Relaxed point defects in GaAsGe2 (Pmn21)

Each is one defect in a periodic cell, named by the atoms that it adds and removes. Nearby atoms may have rearranged, and its site needn't be the most stable one. Unless it was free, the lattice is the bulk crystal's, which may come from another functional.

One As vacancy (As11Ga12Ge24, charge +2, atomic moments summing to 0.5 μB), relaxed in r2SCAN:
47
Lattice="0 8.0372 -5.6809 0 8.0372 5.6809 12.0288 0 0" pbc="T T T"
As 2.003 7.021 -4.227
As 6.018 7.049 -4.203
As 10.035 7.025 -4.221
Ga 2.347 9.1 -3.038
Ga 9.698 9.105 -3.024
Ge 2.02 4.968 -2.89
Ge 6.012 4.984 -2.881
Ge 10.001 4.972 -2.884
Ga 6.015 9.075 -2.819
Ge 4.017 5.04 -1.469
Ge 8.006 5.039 -1.464
Ge 12.025 5.009 -1.52
Ge 0 13.099 -1.454
Ge 4.031 13.094 -1.453
Ge 8.002 13.098 -1.451
As 4.036 9.027 -1.324
As 7.992 9.027 -1.328
Ge 12.022 11.076 -0.079
Ge -0.001 3.028 -0.045
Ge 4.031 3.046 -0.039
Ge 7.991 3.041 -0.037
Ga 4.022 6.962 0.026
Ga 8.003 6.964 0.025
Ge 4.015 11.109 -0.023
Ge 8.01 11.11 -0.026
Ga 4.038 15.045 0.024
Ga 8.004 15.046 0.032
Ga 0.002 15.052 0.03
Ga -0.001 6.645 0.267
Ge 1.992 11.006 1.345
Ge 6.012 2.997 1.403
Ge 1.995 3.081 1.354
Ge 10.031 3.079 1.357
Ge 6.012 11.024 1.386
Ge 10.027 11.01 1.353
As 2.04 7.082 1.486
As 6.013 7.054 1.465
As 9.986 7.089 1.479
Ge 2.009 5.02 2.841
Ge 6.016 5.006 2.803
Ge 10.021 5.028 2.834
Ga 2.007 9.115 2.889
Ga 6.012 9.082 2.872
Ga 10.019 9.115 2.891
As -0.001 9.023 4.297
As 4.009 9.03 4.308
As 8.017 9.026 4.307

One As vacancy (As11Ga12Ge24, charge -2, atomic moments summing to 0.6 μB), loosely relaxed in r2SCAN:
47
Lattice="0 8.0372 -5.6809 0 8.0372 5.6809 12.0288 0 0" pbc="T T T"
As 6.013 7.023 -4.198
As 1.98 7.088 -4.135
As 10.066 7.167 -4.089
Ge 1.962 4.902 -2.971
Ge 10.067 4.98 -2.925
Ge 6.003 4.956 -2.811
Ga 6.004 9.069 -2.815
Ga 10.345 9.176 -2.395
Ga 1.617 8.9 -2.313
Ge 0.021 5.048 -1.467
Ge 8.076 5.034 -1.452
Ge 3.964 13.087 -1.472
Ge 8.073 13.137 -1.482
Ge 3.933 4.985 -1.445
As 3.989 9.005 -1.382
As 8.025 9.065 -1.386
Ge 12.001 13.116 -1.423
Ga 0.18 7.335 -0.518
Ge 11.937 10.806 -0.484
Ge 0.003 3.042 -0.011
Ge 8.056 3.027 0.009
Ga 4.026 6.987 0.024
Ga 8.064 7.032 0.014
Ge 3.981 11.061 -0.04
Ge 8.029 11.112 -0.038
Ge 3.918 2.994 0.062
Ga 3.966 15.026 0.062
Ga 12.018 15.043 0.078
Ga 8.08 15.051 0.089
Ge 1.857 10.958 1.217
As 10.182 7.15 1.264
Ge 10.113 11.035 1.272
Ge 6.009 2.987 1.389
As 1.966 7.062 1.359
Ge 6.008 11.043 1.375
Ge 10.077 2.955 1.484
As 6.042 7.035 1.456
Ge 1.888 2.837 1.573
Ge 10.087 5.106 2.712
Ge 1.935 5.015 2.773
Ge 6.015 5.003 2.834
Ga 1.974 9.066 2.811
Ga 10.051 9.095 2.797
Ga 6.014 9.075 2.871
As 3.981 9.016 4.303
As 8.048 9.019 4.296
As 12.022 9.014 4.303

One As vacancy (As11Ga12Ge24, charge -4, atomic moments summing to 0.6 μB), loosely relaxed in r2SCAN:
47
Lattice="0 8.0372 -5.6809 0 8.0372 5.6809 12.0288 0 0" pbc="T T T"
As 6.015 7.041 -4.219
As 1.99 7.115 -4.164
As 10.043 7.131 -4.154
Ge 1.967 4.967 -2.933
Ge 10.072 4.974 -2.932
Ge 6.02 4.977 -2.833
Ga 6.011 9.069 -2.768
Ga 1.529 8.997 -2.358
Ga 10.505 9.016 -2.338
Ge 3.963 5.037 -1.455
Ge 3.959 13.075 -1.484
Ge 8.049 13.085 -1.477
Ge 8.08 5.039 -1.449
Ge 0.012 5.16 -1.43
As 3.953 9.021 -1.419
As 8.071 9.04 -1.411
Ge 12.019 13.036 -1.406
Ga 12.026 7.568 -0.59
Ge 12.023 10.718 -0.403
Ge 3.945 3.034 0.023
Ge 8.091 3.034 0.02
Ge 12.027 3.094 -0.027
Ga 3.984 7.025 0.038
Ga 8.055 7.032 0.036
Ge 3.977 11.059 -0.031
Ge 8.04 11.071 -0.025
Ga 3.962 15.006 0.046
Ga 8.07 15.026 0.045
Ga 12.024 15.008 0.042
As 1.9 7.081 1.339
As 10.144 7.082 1.339
Ge 1.88 11.01 1.287
Ge 10.138 11.022 1.285
Ge 6.019 2.963 1.372
Ge 6.01 11.036 1.377
Ge 1.927 2.86 1.514
Ge 10.099 2.868 1.521
As 6.02 7.039 1.464
Ge 1.935 5.023 2.748
Ge 6.006 4.975 2.818
Ge 10.069 5.03 2.756
Ga 1.984 9.063 2.81
Ga 10.049 9.073 2.804
Ga 6.006 9.079 2.883
As 0.001 9.023 4.312
As 3.985 9.013 4.307
As 8.041 9.026 4.294

One interstitial Ga atom (As12Ga13Ge24, charge +1), relaxed in r2SCAN:
49
Lattice="0 8.0372 -5.6809 0 8.0372 5.6809 12.0288 0 0" pbc="T T T"
As 5.963 7.027 -4.232
As 10.081 7.02 -4.243
As 2.009 7.055 -4.212
Ga 8.024 9.07 -4.246
Ge 1.995 5.006 -2.868
Ge 5.981 4.99 -2.887
Ge 10.052 4.989 -2.889
Ga 2.01 9.079 -2.814
Ga 5.879 9.083 -2.728
Ga 10.164 9.074 -2.722
Ge 8.015 5.161 -1.55
Ge 0.002 5.054 -1.452
Ge 3.992 5.063 -1.461
Ge 8.019 13.018 -1.528
Ge 0.015 13.073 -1.457
Ge 4.003 13.078 -1.458
As 0.082 9.012 -1.296
As 3.938 9.024 -1.295
As 8.021 9.033 -1.336
Ge 0.022 3.036 -0.06
Ge 3.974 3.044 -0.076
Ge 8.014 3.19 -0.131
Ge 0.014 11.102 -0.007
Ge 3.991 11.11 -0.007
Ge 8.017 11.099 -0.012
Ga 8.017 14.927 -0.05
Ga 0.043 15.031 -0.002
Ga 3.975 15.038 0.002
Ga 0.023 6.962 0.064
Ga 3.996 6.967 0.061
Ga 8.024 7.004 0.056
Ge 5.963 3.014 1.347
Ge 2.003 2.979 1.38
Ge 10.061 3.008 1.367
Ge 2.001 11.042 1.408
Ge 6.002 11.029 1.38
Ge 10.03 11.028 1.379
As 2.009 7.023 1.491
As 6.013 7.044 1.46
As 10.034 7.045 1.46
Ge 2.01 4.969 2.809
Ge 5.99 4.992 2.794
Ge 10.049 4.994 2.802
Ga 1.999 9.072 2.854
Ga 5.984 9.077 2.85
Ga 10.048 9.077 2.85
As 8.015 9.049 4.244
As 0.009 9.019 4.287
As 3.992 9.018 4.282

One interstitial Ga atom (As12Ga13Ge24, charge +3), relaxed in r2SCAN:
49
Lattice="0 8.0372 -5.6809 0 8.0372 5.6809 12.0288 0 0" pbc="T T T"
As 2.001 7.067 -4.226
As 5.99 7.067 -4.224
As 10.005 7.062 -4.242
Ge 10.023 4.979 -2.953
Ge 2.096 5.016 -2.929
Ge 5.897 5.012 -2.936
Ga 2.022 9.072 -2.808
Ga 5.974 9.069 -2.807
Ga 10.028 8.978 -2.725
Ge 0.043 5.017 -1.521
Ge 7.969 5.002 -1.502
Ge 3.999 5.065 -1.401
As 0.019 9.033 -1.381
As 4.002 9.038 -1.35
As 7.988 9.037 -1.397
Ge 0.032 13.076 -1.448
Ge 3.997 13.092 -1.446
Ge 7.949 13.072 -1.448
Ge 0.034 2.99 -0.032
Ge 3.983 3.03 -0.048
Ge 7.931 2.972 -0.027
Ga 10.013 5.107 0.036
Ga 3.993 7.022 0.038
Ge 0.002 11.086 -0.028
Ge 3.985 11.101 -0.028
Ge 7.988 11.077 -0.03
Ga 3.99 15.036 0.016
Ga 7.989 15.012 0.039
Ga 12.02 15.014 0.044
Ga 0.041 7.063 0.061
Ga 7.947 7.069 0.063
Ge 10.008 11 1.337
Ge 9.988 2.913 1.407
Ge 2.018 2.997 1.413
Ge 5.948 2.984 1.407
Ge 1.989 11.01 1.396
Ge 5.999 11.012 1.388
As 2.017 7.034 1.489
As 5.973 7.038 1.489
As 10.005 7.146 1.553
Ge 2.009 4.988 2.813
Ge 5.973 4.981 2.806
Ge 10.001 5.002 2.908
Ga 1.987 9.073 2.878
Ga 5.976 9.072 2.878
Ga 10 9.217 2.98
As 3.981 9.016 4.303
As 7.974 8.983 4.299
As 12.02 8.988 4.307

One interstitial Ge atom (As12Ga12Ge25, charge +2), relaxed in r2SCAN:
49
Lattice="0 8.0372 -5.6809 0 8.0372 5.6809 12.0288 0 0" pbc="T T T"
As 2.057 7.022 -4.184
As 9.977 7.028 -4.169
Ge 12.011 9.067 -4.186
As 6.02 7.046 -4.148
Ge 2.026 4.981 -2.829
Ge 6.007 4.997 -2.805
Ge 9.995 4.98 -2.823
Ga 6.016 9.077 -2.772
Ga 2.161 9.067 -2.651
Ga 9.861 9.08 -2.639
Ge 12.025 5.172 -1.489
Ge 0.004 12.992 -1.473
Ge 4.007 5.055 -1.395
Ge 8.006 5.061 -1.401
Ge 4.025 13.072 -1.396
Ge 8.011 13.079 -1.396
As 0 9.024 -1.288
As 4.099 9.015 -1.238
As 7.925 9.027 -1.229
Ge 12.027 3.197 -0.076
Ge 4.037 3.032 -0.009
Ge 7.983 3.034 -0.02
Ge 12.025 11.089 0.05
Ga 0.002 14.897 -0.007
Ga 4.061 15.038 0.049
Ga 0.002 6.997 0.128
Ga 4.026 6.959 0.121
Ga 8.005 6.963 0.121
Ge 4.023 11.102 0.052
Ge 7.995 11.113 0.056
Ga 7.978 15.045 0.056
Ge 2.046 3.014 1.425
Ge 6.012 2.985 1.442
Ge 9.972 3.024 1.412
Ge 2.008 11.019 1.437
Ge 10.01 11.021 1.438
As 6.016 7.022 1.545
As 10.021 7.048 1.521
As 2.012 7.051 1.522
Ge 6.007 11.038 1.469
Ge 2.03 5 2.868
Ge 6.018 4.974 2.869
Ge 10.004 5 2.868
Ga 2.04 9.075 2.922
Ga 6.01 9.067 2.906
Ga 9.984 9.074 2.922
As 4.025 9.02 4.346
As 7.996 9.017 4.341
As 12.026 9.049 4.316

One interstitial Ge atom (As12Ga12Ge25, charge -2), loosely relaxed in r2SCAN:
49
Lattice="0 8.0372 -5.6809 0 8.0372 5.6809 12.0288 0 0" pbc="T T T"
As 2.069 7.244 -4.354
As 9.946 7.143 -4.295
As 6.018 7.1 -4.139
Ge 9.899 5.039 -3.075
Ge 2.033 5.151 -3.141
Ge 5.982 4.971 -2.868
Ga 6.03 9.145 -2.795
Ga 10.055 9.015 -2.685
Ga 1.981 8.987 -2.611
Ge 11.981 5.195 -1.929
Ge 8.015 5.032 -1.483
Ge 3.924 5.062 -1.525
Ge 7.929 13.119 -1.356
Ge 12.024 13.105 -1.43
As 4.074 8.985 -1.32
As 7.989 8.999 -1.336
Ge 4.14 13.153 -1.312
Ge 0.88 3.041 -1.186
As 12.009 8.784 -1.211
Ge 3.718 3.049 -0.088
Ge 12.019 11.025 -0.126
Ge 8.024 3.056 -0.001
Ga 4.072 6.942 0.025
Ga 7.972 6.96 0.019
Ge 4.007 11.074 -0.024
Ge 7.98 11.073 -0.025
Ga 7.93 15.125 0.016
Ga 12.009 15.084 0.02
Ga 4.117 15.159 0.033
Ga 12.011 6.205 0.303
Ge 0.01 3.74 0.915
Ge 5.901 2.986 1.295
Ge 1.974 11.022 1.337
Ge 10.011 11.01 1.301
As 2.068 6.925 1.408
As 9.946 6.933 1.448
Ge 5.995 11.019 1.381
As 6.015 7.008 1.498
Ge 9.901 2.956 1.608
Ge 2.104 3.007 1.836
Ga 1.97 8.977 2.735
Ga 9.96 9.026 2.741
Ge 6.016 4.942 2.816
Ga 5.995 9.097 2.85
Ge 9.907 5.003 2.959
Ge 2.161 5.102 3.03
As 11.95 8.882 4.074
As 3.974 9.04 4.22
As 7.995 9.069 4.257

One interstitial Ge atom (As12Ga12Ge25, charge -4), loosely relaxed in r2SCAN:
49
Lattice="0 8.0372 -5.6809 0 8.0372 5.6809 12.0288 0 0" pbc="T T T"
As 6.004 7.075 -4.253
As 1.984 7.087 -4.244
As 10.031 7.076 -4.111
Ge 10.001 4.949 -2.961
Ge 1.978 5.008 -2.919
Ge 6.001 5.004 -2.917
Ga 2.005 9.136 -2.872
Ga 5.972 9.129 -2.881
Ga 10.007 9.813 -2.585
Ge 10 12.251 -2.277
Ge 3.987 5.07 -1.548
Ge 8.014 5.073 -1.516
Ge 11.987 5.07 -1.521
Ge 3.988 13.143 -1.475
As 3.997 9.044 -1.424
As 0.053 9.159 -1.412
As 7.927 9.156 -1.421
Ge 0.019 13.109 -1.328
Ge 7.957 13.103 -1.312
Ge 3.981 3.092 -0.085
Ga 8.034 7.109 -0.118
Ga 11.986 7.104 -0.119
Ge 4.001 11.116 -0.072
Ga 3.996 6.973 -0.047
Ga 3.988 15.07 0.043
Ga 8.089 15.11 0.042
Ga 11.953 15.119 0.025
Ge 11.859 3.245 0.1
Ge 8.143 3.253 0.124
Ge 0.079 11.106 0.084
Ge 7.895 11.094 0.089
Ge 10.001 1.708 0.674
Ge 9.991 4.809 1.117
Ge 1.965 3.05 1.334
Ge 6.007 3.058 1.347
As 10.015 7.253 1.289
As 1.991 7.012 1.353
As 6.006 7.007 1.352
Ge 2.087 10.995 1.424
Ge 5.905 10.975 1.449
Ge 10.004 10.954 1.385
Ge 1.965 5.013 2.813
Ge 6.02 5.023 2.816
Ga 2.02 8.985 2.799
Ga 5.981 8.965 2.822
Ga 10.006 9.055 2.935
As 7.93 9.049 4.24
As 0.072 9.055 4.215
As 3.994 9.01 4.28

One interstitial Ge atom (As12Ga12Ge25, charge +1, atomic moments summing to 0.5 μB), loosely relaxed in r2SCAN:
49
Lattice="0 8.0372 -5.6809 0 8.0372 5.6809 12.0288 0 0" pbc="T T T"
Ge 0.139 9.084 -4.395
As 9.998 7.027 -4.188
As 2.08 6.928 -4.113
As 6.024 7.056 -4.133
Ge 2.095 4.904 -2.756
Ge 6.015 4.989 -2.816
Ge 10.015 4.997 -2.838
Ga 2.136 9.058 -2.666
Ga 6.059 9.072 -2.719
Ga 9.971 9.094 -2.745
Ge 0.025 5.173 -1.484
Ge 12.005 13.012 -1.461
Ge 8.014 5.06 -1.412
Ge 4.009 13.069 -1.4
Ge 7.958 13.096 -1.386
Ge 4.056 5.02 -1.348
As 0.005 9.038 -1.288
As 4.091 9.014 -1.255
As 8.015 9.016 -1.263
Ge 11.926 3.227 -0.053
Ge 4.048 3.011 0.022
Ge 7.962 3.059 -0.005
Ge 4.013 11.092 0.048
Ge 7.983 11.103 0.025
Ga 0.045 14.9 0.031
Ga 4.023 6.969 0.117
Ga 8.002 6.978 0.097
Ga 12.014 7.025 0.13
Ge 0.001 11.09 0.056
Ga 4.042 15.012 0.091
Ga 7.98 15.034 0.077
Ge 2.036 3.008 1.41
Ge 9.923 3.058 1.449
Ge 9.994 11.048 1.412
Ge 6.013 2.964 1.468
As 2.007 7.047 1.523
As 6.014 7.043 1.527
As 10.005 7.06 1.532
Ge 2.01 10.996 1.458
Ge 6.006 11.025 1.458
Ge 2 4.993 2.864
Ge 5.997 4.988 2.85
Ge 9.958 5.031 2.893
Ga 2.022 9.062 2.936
Ga 5.997 9.068 2.923
Ga 9.925 9.114 2.888
As 11.964 9.066 4.27
As 4.006 8.997 4.371
As 7.982 9.026 4.369

One interstitial Ge atom (As12Ga12Ge25, charge -1, atomic moments summing to 0.5 μB), loosely relaxed in r2SCAN:
49
Lattice="0 8.0372 -5.6809 0 8.0372 5.6809 12.0288 0 0" pbc="T T T"
As 2.034 7.136 -4.311
As 9.979 7.065 -4.251
As 6.003 7.067 -4.158
Ge 9.913 4.975 -2.988
Ge 2.01 5.053 -3.034
Ge 5.975 4.962 -2.876
Ga 10.018 9.021 -2.75
Ga 6.012 9.087 -2.779
Ga 1.961 9.016 -2.734
Ge 11.966 5.135 -1.728
Ge 3.951 5.036 -1.496
Ge 7.984 5.031 -1.47
Ge 12.001 13.074 -1.46
As 4.011 9.002 -1.362
As 7.994 9.004 -1.35
Ge 4.082 13.124 -1.36
Ge 7.936 13.113 -1.369
As 11.999 8.918 -1.3
Ge 1.066 2.964 -1.102
Ge 12.009 11.057 -0.071
Ge 3.966 3.034 -0.036
Ge 8.022 3.047 -0.019
Ga 4.036 6.957 0.009
Ga 7.982 6.971 0.02
Ge 3.998 11.071 -0.03
Ge 7.978 11.071 -0.024
Ga 12.009 15.024 0.022
Ga 4.073 15.104 0.037
Ga 11.998 6.767 0.121
Ga 7.956 15.083 0.05
Ge 11.979 4.08 0.874
Ge 9.994 10.98 1.336
Ge 6.006 2.967 1.377
As 2.052 6.948 1.424
Ge 1.98 10.986 1.354
Ge 5.989 10.998 1.383
Ge 9.946 2.937 1.491
As 6 7.005 1.47
As 9.942 6.973 1.473
Ge 2.085 2.983 1.584
Ge 6.005 4.961 2.826
Ga 1.973 8.965 2.788
Ga 9.944 9.029 2.811
Ge 2.096 5.021 2.941
Ge 9.902 4.962 2.913
Ga 5.992 9.061 2.851
As 11.945 8.886 4.165
As 3.993 9.021 4.258
As 7.975 9.038 4.292

One interstitial Ge atom (As12Ga12Ge25, charge -3, atomic moments summing to 0.5 μB), loosely relaxed in r2SCAN:
49
Lattice="0 8.0372 -5.6809 0 8.0372 5.6809 12.0288 0 0" pbc="T T T"
As 6.004 7.095 -4.252
As 1.99 7.082 -4.241
As 10.043 7.085 -4.092
Ge 1.975 5.027 -2.892
Ge 5.994 5.04 -2.897
Ge 10.006 4.969 -2.916
Ga 5.971 9.137 -2.859
Ga 1.999 9.12 -2.849
Ga 9.999 9.774 -2.569
Ge 9.999 12.225 -2.383
Ge 3.984 5.089 -1.517
Ge 8.005 5.104 -1.491
Ge 11.988 5.082 -1.472
Ge 3.992 13.137 -1.484
As 0.042 9.138 -1.388
As 3.994 9.054 -1.406
As 7.926 9.154 -1.394
Ge 0 13.097 -1.384
Ge 7.989 13.117 -1.36
Ge 3.981 3.101 -0.067
Ga 8.035 7.125 -0.059
Ge 3.997 11.128 -0.062
Ge 8.021 3.123 -0.031
Ge 11.975 3.076 -0.047
Ga 3.994 6.998 -0.016
Ga 11.961 7.109 -0.046
Ga 3.992 15.067 0.034
Ga 11.954 15.066 0.041
Ge 0.075 11.119 0.062
Ge 7.906 11.125 0.071
Ga 8.098 15.087 0.067
Ge 9.989 1.74 0.678
Ge 10.004 4.725 0.96
Ge 1.979 3.026 1.347
Ge 5.991 3.057 1.357
As 1.987 7.033 1.384
As 6 7.048 1.388
As 9.989 7.206 1.385
Ge 2.067 11.028 1.428
Ge 5.919 11.029 1.443
Ge 10.009 11.008 1.374
Ge 1.968 5.012 2.805
Ge 6.025 5.04 2.811
Ga 2.05 9.023 2.808
Ga 5.963 9.033 2.833
Ga 10.018 9.108 2.897
As 0.071 9.001 4.201
As 7.954 9.026 4.232
As 3.998 9.03 4.302

One interstitial As atom (As13Ga12Ge24, charge +1), relaxed in r2SCAN:
49
Lattice="0 8.0372 -5.6809 0 8.0372 5.6809 12.0288 0 0" pbc="T T T"
As 2.035 6.704 -4.652
As 6.025 7.044 -4.221
As 10.029 7.056 -4.206
Ga 2.007 8.903 -3.748
Ge 6.044 5.013 -2.862
Ge 2.005 5.03 -2.846
Ge 9.974 5.03 -2.84
Ga 5.97 9.073 -2.825
Ga 10.012 9.096 -2.82
As 1.921 8.142 -1.55
Ge 4.045 5.118 -1.476
Ge 11.985 5.132 -1.473
Ge 4.083 13.002 -1.507
Ge 11.953 13.018 -1.501
Ge 8.003 5.077 -1.41
As 7.989 9.02 -1.353
Ge 8.018 13.04 -1.386
As 4.159 9.055 -1.09
As 11.77 9.087 -1.041
Ge 8.012 3.025 -0.058
Ge 4.057 3.097 -0.116
Ge 11.974 3.098 -0.112
Ga 4.173 14.983 -0.132
Ga 11.902 14.987 -0.1
Ge 8.011 11.06 0.019
Ga 8.033 15.043 0.041
Ga 8.005 7.002 0.069
Ge 4.017 11.17 0.103
Ge 11.996 11.202 0.126
Ga 4.091 6.922 0.193
Ga 11.934 6.923 0.207
Ge 2 3.127 1.202
Ge 6.019 2.961 1.347
Ge 10.004 2.976 1.347
As 2.003 6.958 1.544
Ge 1.998 11.02 1.48
Ge 6.038 11.026 1.454
Ge 9.978 11.048 1.471
As 6.074 6.997 1.571
As 9.944 7 1.568
Ge 6.085 4.899 2.814
Ge 9.948 4.913 2.817
Ge 2.002 4.914 2.891
Ga 1.995 9.019 2.888
Ga 6.024 9.065 2.895
Ga 10.001 9.069 2.895
As 4.018 9.033 4.284
As 8.012 9.01 4.312
As 12.006 9.029 4.293

One interstitial As atom (As13Ga12Ge24, charge +3), relaxed in r2SCAN:
49
Lattice="0 8.0372 -5.6809 0 8.0372 5.6809 12.0288 0 0" pbc="T T T"
As 1.996 7.049 -4.213
As 5.991 7.032 -4.242
As 10.05 7.03 -4.237
Ge 2.001 4.993 -2.899
Ge 5.989 4.985 -2.881
Ge 10.043 4.987 -2.87
Ga 5.938 9.012 -2.797
Ga 10.108 9.007 -2.79
Ga 1.997 9.054 -2.811
As 8.03 11.038 -2.836
Ge 0.015 5.075 -1.472
Ge 3.993 5.081 -1.479
Ge 8.012 5.058 -1.521
As 3.975 9.032 -1.358
Ge 0.045 13.083 -1.437
Ge 3.946 13.089 -1.414
Ge 8.015 13.164 -1.387
As 8.02 8.941 -1.298
As 0.031 9.031 -1.345
Ge 0.112 3.033 -0.126
Ge 3.898 3.046 -0.122
Ge 8.009 3.048 -0.11
Ga 0.028 6.988 0.028
Ga 4 6.995 0.022
Ge 0.021 11.09 -0.032
Ge 3.986 11.082 -0.033
Ga 0.025 15.043 0.02
Ga 3.976 15.051 0.03
Ga 8.017 6.849 0.122
Ge 8.017 11.068 0.099
Ga 8.02 15.153 0.124
Ge 5.913 3.011 1.309
Ge 10.117 2.993 1.296
Ge 2.003 2.971 1.416
As 10.048 7.077 1.441
Ge 2.002 11.024 1.39
Ge 5.953 11.021 1.402
Ge 10.082 11.027 1.402
As 2.013 7.045 1.453
As 5.995 7.071 1.458
Ge 1.999 4.999 2.778
Ge 5.924 5.055 2.819
Ge 10.095 5.054 2.796
Ga 2.02 9.066 2.839
Ga 6.003 9.077 2.878
Ga 10.05 9.075 2.876
As 0.028 9.006 4.277
As 3.996 9.008 4.287
As 8.026 9.004 4.266

One interstitial As atom (As13Ga12Ge24, charge -1), loosely relaxed in r2SCAN:
49
Lattice="0 8.0372 -5.6809 0 8.0372 5.6809 12.0288 0 0" pbc="T T T"
As 9.918 6.914 -4.423
As 2.14 7.007 -4.365
As 6.035 7.05 -4.254
Ga 9.977 9 -3.161
Ga 2.179 9.106 -3.012
Ge 6.068 5.001 -2.927
Ge 2.091 5.083 -2.847
Ge 10.019 5.082 -2.804
Ga 6.077 9.058 -2.77
As 0.084 8.221 -2.372
Ge 4.102 5.077 -1.472
Ge 8.002 5.089 -1.45
Ge 0.054 5.287 -1.454
Ge 0.042 13.016 -1.466
Ge 4.101 12.999 -1.479
Ge 7.961 12.952 -1.46
As 4.027 9.009 -1.378
As 8.146 8.986 -1.411
As 11.299 9.064 -0.305
Ge 0.041 3.128 -0.126
Ge 4.075 3.062 -0.094
Ge 8.019 3.055 -0.086
Ga 7.939 14.946 -0.1
Ga 4.109 14.976 -0.077
Ga 4.083 6.989 0.039
Ge 8.09 11.021 0.013
Ge 4.079 11.05 0.001
Ga 0.034 14.991 -0.006
Ga 8.102 6.984 0.074
Ge 0.113 11.22 0.183
Ga 0.079 6.908 0.414
Ge 6.04 2.92 1.338
Ge 2.068 3.03 1.28
Ge 10.041 3.009 1.276
Ge 6.079 10.973 1.4
As 6.074 7.039 1.471
Ge 2.122 11.071 1.496
Ge 10.069 11.11 1.509
As 2.172 6.998 1.599
As 10.001 6.88 1.661
Ge 6.044 4.911 2.727
Ge 2.08 4.907 2.844
Ge 9.992 4.825 2.908
Ga 10.065 9.05 2.874
Ga 2.048 9.075 2.912
Ga 6.053 9.054 2.885
As 0.036 9.015 4.319
As 4.063 9.016 4.295
As 8.047 9.002 4.288

One interstitial As atom (As13Ga12Ge24, charge -3), loosely relaxed in r2SCAN:
49
Lattice="0 8.0372 -5.6809 0 8.0372 5.6809 12.0288 0 0" pbc="T T T"
As 1.984 7.015 -4.169
As 6.02 7.016 -4.243
As 10.011 7.037 -4.18
Ge 1.961 4.906 -2.885
Ge 5.99 4.942 -2.916
Ge 10.016 4.93 -2.897
Ga 5.971 9.067 -2.86
Ga 10.044 9.269 -2.893
Ga 1.97 9.03 -2.744
Ge 3.98 4.975 -1.513
Ge 7.98 5.128 -1.532
As 8.003 9.141 -1.492
Ge 7.893 13.106 -1.455
Ge 11.998 4.972 -1.445
As 4.008 8.981 -1.365
Ge 11.923 13.027 -1.409
Ge 3.903 13.075 -1.383
As 12.023 8.905 -1.287
Ge 3.991 2.988 -0.069
Ga 8.001 7.124 -0.148
Ge 11.94 3.002 0.03
Ga 3.999 6.899 -0.023
Ge 0.058 11.019 0.021
Ge 4.015 11.046 -0.013
Ge 8.04 11.107 -0.048
Ga 12.025 14.981 0.049
Ga 8.038 15.063 -0.044
Ga 0.031 6.892 0.064
Ga 3.975 15.023 0.081
As 9.616 1.972 0.28
Ge 8.038 3.726 0.445
As 9.955 7.046 1.334
Ge 1.997 2.908 1.378
Ge 5.926 3.018 1.399
As 5.989 6.944 1.367
Ge 2.037 10.897 1.429
Ge 10.046 10.933 1.399
Ge 6.034 10.953 1.365
As 2.045 6.899 1.465
Ge 9.243 4.919 2.227
Ge 11.112 3.478 2.447
Ga 5.98 8.937 2.771
Ge 1.952 4.897 2.893
Ge 5.842 4.975 2.882
Ga 2.023 8.919 2.856
Ga 9.953 8.951 2.874
As 0.031 8.917 4.233
As 7.91 8.98 4.202
As 4.022 8.95 4.275

One interstitial As atom (As13Ga12Ge24, charge +2, atomic moments summing to 0.6 μB), loosely relaxed in r2SCAN:
49
Lattice="0 8.0372 -5.6809 0 8.0372 5.6809 12.0288 0 0" pbc="T T T"
As 5.985 7.039 -4.226
As 10.068 7.029 -4.233
As 2.001 7.074 -4.243
Ge 2.001 5.019 -2.928
Ge 5.992 4.99 -2.878
Ge 10.045 4.988 -2.874
Ga 5.945 9.039 -2.798
Ga 10.117 9.022 -2.797
Ga 2.001 9.084 -2.839
As 8.045 11.009 -2.549
Ge 8.017 5.014 -1.509
Ge 0.03 5.077 -1.492
Ge 3.977 5.079 -1.498
Ge 0.04 13.092 -1.452
As 0.043 9.03 -1.355
As 3.971 9.034 -1.369
Ge 3.951 13.099 -1.438
Ge 8.001 13.255 -1.423
As 8.031 8.836 -1.284
Ge 8.018 3.03 -0.056
Ge 0.076 3.056 -0.127
Ge 3.938 3.066 -0.121
Ge 3.974 11.092 -0.051
Ga 0.031 6.989 0.012
Ga 3.985 6.997 0.001
Ge 0.028 11.094 -0.048
Ga 0.029 15.054 -0.006
Ga 3.984 15.06 0.009
Ge 8.015 11.047 0.112
Ga 8.014 6.787 0.165
Ga 8.024 15.17 0.159
Ge 5.931 2.99 1.325
Ge 10.111 2.971 1.314
Ge 2.003 2.985 1.362
As 2.01 7.045 1.445
As 5.97 7.065 1.448
As 10.063 7.066 1.444
Ge 2.001 11.03 1.387
Ge 5.934 11.025 1.399
Ge 10.093 11.023 1.399
Ge 1.997 4.99 2.764
Ge 5.921 5.036 2.801
Ge 10.091 5.029 2.786
Ga 2.011 9.066 2.834
Ga 5.995 9.071 2.87
Ga 10.04 9.069 2.87
As 0.022 9.021 4.266
As 3.989 9.024 4.274
As 8.017 9.01 4.267
